Relaxed structures from a DFT study of the reaction SiH4(g) → SiH3* + H* (dissociative adsorption) at the two atoms of one dimer (bare Si and bare Si) on clean Si0.25Ge0.75(001)-2×1

They can include metastable forms and reference structures, such as a clean host or a free molecule. Learned potentials proposed many of the starting structures, and made any amorphous part.

A slab (Ge83H36Si30), relaxed in r2SCAN+rVV10 with the first 64 atoms held:
149
Lattice="15.8444 0 0 0 15.8444 0 0 0 25" pbc="T T F"
H 1.981 0.81 6
H 5.942 0.81 6
H 9.903 0.81 6
H 13.864 0.81 6
H 1.981 3.152 6
H 5.942 3.152 6
H 9.903 3.152 6
H 13.864 3.152 6
H 1.981 4.771 6
H 5.942 4.809 6.032
H 9.903 4.771 6
H 13.864 4.771 6
H 1.981 7.113 6
H 5.942 7.075 6.032
H 9.903 7.113 6
H 13.864 7.113 6
H 1.981 8.732 6
H 5.942 8.732 6
H 9.903 8.732 6
H 13.864 8.77 6.032
H 13.864 11.036 6.032
H 1.981 11.074 6
H 5.942 11.074 6
H 9.903 11.074 6
H 1.981 12.731 6.032
H 5.942 12.731 6.032
H 9.903 12.693 6
H 13.864 12.693 6
H 1.981 14.997 6.032
H 5.942 14.997 6.032
H 9.903 15.035 6
H 13.864 15.035 6
Ge 1.981 1.981 7
Ge 5.942 1.981 7
Ge 9.903 1.981 7
Ge 13.864 1.981 7
Ge 1.981 5.942 7
Si 5.942 5.942 7
Ge 9.903 5.942 7
Ge 13.864 5.942 7
Ge 1.981 9.903 7
Ge 5.942 9.903 7
Ge 9.903 9.903 7
Si 13.864 9.903 7
Si 1.981 13.864 7
Si 5.942 13.864 7
Ge 9.903 13.864 7
Ge 13.864 13.864 7
Ge 0 1.981 8.401
Ge 3.961 1.981 8.401
Si 7.922 1.981 8.401
Ge 11.883 1.981 8.401
Ge 0 5.942 8.401
Si 3.961 5.942 8.401
Ge 7.922 5.942 8.401
Ge 11.883 5.942 8.401
Ge 0 9.903 8.401
Ge 3.961 9.903 8.401
Ge 7.922 9.903 8.401
Si 11.883 9.903 8.401
Ge 0 13.864 8.401
Ge 3.961 13.864 8.401
Si 7.922 13.864 8.401
Ge 11.883 13.864 8.401
Si 7.906 0.001 9.713
Si 11.905 11.858 9.739
Ge 3.99 0 9.818
Ge 11.971 0.002 9.824
Si 15.828 0.003 9.794
Ge 7.845 3.932 9.781
Ge 3.978 3.994 9.787
Ge 11.891 3.959 9.823
Ge 15.762 3.962 9.81
Ge 0.022 7.921 9.828
Ge 3.995 7.894 9.798
Ge 7.915 7.923 9.812
Ge 11.948 7.944 9.788
Ge 3.945 11.881 9.822
Ge 7.881 11.912 9.788
Si 15.817 11.881 9.778
Ge 9.842 3.944 11.117
Ge 1.943 3.982 11.106
Si 2.023 7.963 11.128
Ge 9.942 7.957 11.14
Si 1.919 11.855 11.085
Ge 9.93 11.881 11.092
Si 1.965 15.831 11.066
Ge 9.884 15.8 11.064
Ge 13.842 11.885 11.205
Ge 6.011 15.84 11.247
Si 13.935 0.027 11.262
Ge 13.828 3.929 11.34
Ge 5.912 3.965 11.311
Ge 5.966 7.921 11.294
Ge 13.899 7.913 11.301
Ge 5.922 11.899 11.294
Ge 1.982 1.946 12.443
Si 1.983 9.922 12.415
Ge 1.991 13.85 12.417
Si 9.884 13.854 12.435
Ge 9.883 1.932 12.48
Ge 9.915 5.939 12.498
Ge 1.982 5.993 12.498
Si 9.91 9.931 12.466
Si 13.868 1.928 12.706
Ge 5.923 1.96 12.744
Ge 5.962 9.91 12.741
Ge 13.868 9.92 12.724
Ge 13.863 13.892 12.669
Ge 13.912 5.936 12.795
Ge 5.984 5.955 12.774
Ge 5.973 13.88 12.762
Si 3.845 1.838 13.994
Ge 11.81 1.833 14.004
Ge 0.056 2.086 14.029
Ge 3.837 9.824 13.996
Ge 11.762 9.788 14.032
Ge 0.138 9.961 14.003
Ge 8.068 10.04 14.047
Ge 0.083 13.705 14.037
Si 8.086 13.773 13.982
Si 3.869 14.034 13.988
Ge 11.757 14.023 13.978
Ge 7.987 2.066 14.125
Si 0.122 5.825 14.09
Ge 8.045 5.837 14.145
Ge 3.903 6.085 14.099
Ge 11.799 6.068 14.08
Si 1.001 7.867 14.749
Ge 3.02 3.935 14.81
Si 8.967 7.939 14.782
Ge 10.855 11.919 14.816
Ge 2.988 11.964 14.797
Ge 0.992 15.824 14.83
Si 8.936 15.829 14.751
Ge 10.965 3.936 14.964
Si 11.183 7.939 15.505
Si 8.553 11.963 15.494
Ge 3.393 0.008 15.58
Ge 11.226 0 15.629
Ge 0.646 3.96 15.619
Ge 3.278 7.978 15.646
Ge 0.621 11.839 15.652
Ge 8.526 3.934 15.757
H 13.71 2.644 16.718
H 13.688 5.111 16.736
H 11.628 3.857 16.845
Si 13.101 3.868 17.274
H 13.078 3.859 18.754

A slab (Ge83H36Si30), relaxed in r2SCAN+rVV10 with the first 64 atoms held:
149
Lattice="15.8444 0 0 0 15.8444 0 0 0 25" pbc="T T F"
H 1.981 0.81 6
H 5.942 0.81 6
H 9.903 0.81 6
H 13.864 0.81 6
H 1.981 3.152 6
H 5.942 3.152 6
H 9.903 3.152 6
H 13.864 3.152 6
H 1.981 4.771 6
H 5.942 4.809 6.032
H 9.903 4.771 6
H 13.864 4.771 6
H 1.981 7.113 6
H 5.942 7.075 6.032
H 9.903 7.113 6
H 13.864 7.113 6
H 1.981 8.732 6
H 5.942 8.732 6
H 9.903 8.732 6
H 13.864 8.77 6.032
H 13.864 11.036 6.032
H 1.981 11.074 6
H 5.942 11.074 6
H 9.903 11.074 6
H 1.981 12.731 6.032
H 5.942 12.731 6.032
H 9.903 12.693 6
H 13.864 12.693 6
H 1.981 14.997 6.032
H 5.942 14.997 6.032
H 9.903 15.035 6
H 13.864 15.035 6
Ge 1.981 1.981 7
Ge 5.942 1.981 7
Ge 9.903 1.981 7
Ge 13.864 1.981 7
Ge 1.981 5.942 7
Si 5.942 5.942 7
Ge 9.903 5.942 7
Ge 13.864 5.942 7
Ge 1.981 9.903 7
Ge 5.942 9.903 7
Ge 9.903 9.903 7
Si 13.864 9.903 7
Si 1.981 13.864 7
Si 5.942 13.864 7
Ge 9.903 13.864 7
Ge 13.864 13.864 7
Ge 0 1.981 8.401
Ge 3.961 1.981 8.401
Si 7.922 1.981 8.401
Ge 11.883 1.981 8.401
Ge 0 5.942 8.401
Si 3.961 5.942 8.401
Ge 7.922 5.942 8.401
Ge 11.883 5.942 8.401
Ge 0 9.903 8.401
Ge 3.961 9.903 8.401
Ge 7.922 9.903 8.401
Si 11.883 9.903 8.401
Ge 0 13.864 8.401
Ge 3.961 13.864 8.401
Si 7.922 13.864 8.401
Ge 11.883 13.864 8.401
Si 7.905 0.002 9.716
Si 11.908 11.859 9.736
Ge 3.99 0 9.819
Ge 11.968 0.001 9.823
Si 15.827 0.003 9.794
Ge 7.845 3.934 9.787
Ge 3.977 3.995 9.789
Ge 11.892 3.957 9.821
Ge 15.761 3.964 9.812
Ge 0.024 7.922 9.826
Ge 3.994 7.894 9.796
Ge 7.917 7.919 9.815
Ge 11.954 7.944 9.781
Ge 3.944 11.881 9.822
Ge 7.881 11.911 9.789
Si 15.817 11.881 9.779
Ge 9.849 3.934 11.121
Ge 1.942 3.985 11.109
Ge 9.954 7.943 11.133
Si 2.023 7.965 11.126
Si 1.919 11.855 11.086
Ge 9.935 11.879 11.087
Si 1.964 15.832 11.066
Ge 9.883 15.796 11.067
Ge 13.84 11.886 11.203
Ge 6.008 0.001 11.254
Si 13.932 0.026 11.258
Ge 13.824 3.932 11.34
Ge 5.909 3.969 11.318
Ge 5.961 7.919 11.294
Ge 13.9 7.918 11.293
Ge 5.92 11.899 11.296
Ge 1.975 1.945 12.441
Si 1.98 9.922 12.417
Si 9.922 9.923 12.445
Si 9.879 13.848 12.435
Ge 1.985 13.851 12.418
Ge 9.875 1.925 12.494
Ge 9.919 5.923 12.499
Ge 1.975 5.999 12.5
Si 13.861 1.928 12.699
Ge 5.957 9.907 12.74
Ge 13.853 9.922 12.719
Ge 13.857 13.893 12.666
Ge 5.909 1.968 12.756
Ge 13.893 5.944 12.787
Ge 5.97 5.96 12.785
Ge 5.967 13.882 12.763
Si 3.826 1.849 14.005
Ge 11.821 1.851 14.026
Ge 0.044 2.086 14.022
Ge 3.831 9.825 14.001
Ge 11.75 9.769 14.031
Ge 0.126 9.967 13.994
Ge 8.09 10.029 13.996
Ge 0.076 13.708 14.035
Si 8.079 13.773 13.982
Si 3.863 14.039 13.99
Ge 11.751 14.026 13.976
Ge 7.973 2.074 14.141
Si 0.102 5.824 14.079
Ge 8.063 5.861 14.11
Ge 3.884 6.079 14.115
Ge 11.81 6.11 14.117
Si 0.968 7.867 14.742
Ge 2.971 3.937 14.832
Ge 10.857 11.911 14.796
Ge 2.982 11.97 14.797
Ge 0.982 15.827 14.829
Si 8.924 15.834 14.763
Ge 10.941 3.97 14.871
Si 8.927 7.957 14.926
Si 8.555 11.939 15.464
Ge 3.382 0.011 15.583
Ge 0.58 3.961 15.627
Ge 3.235 7.981 15.642
Si 11.232 7.967 15.605
Ge 0.614 11.84 15.648
Ge 11.22 15.842 15.634
Ge 8.559 3.968 15.723
H 6.164 9.215 16.444
H 6.218 6.755 16.678
H 8.267 8.036 16.666
Si 6.78 8.05 17.106
H 6.834 8.191 18.578
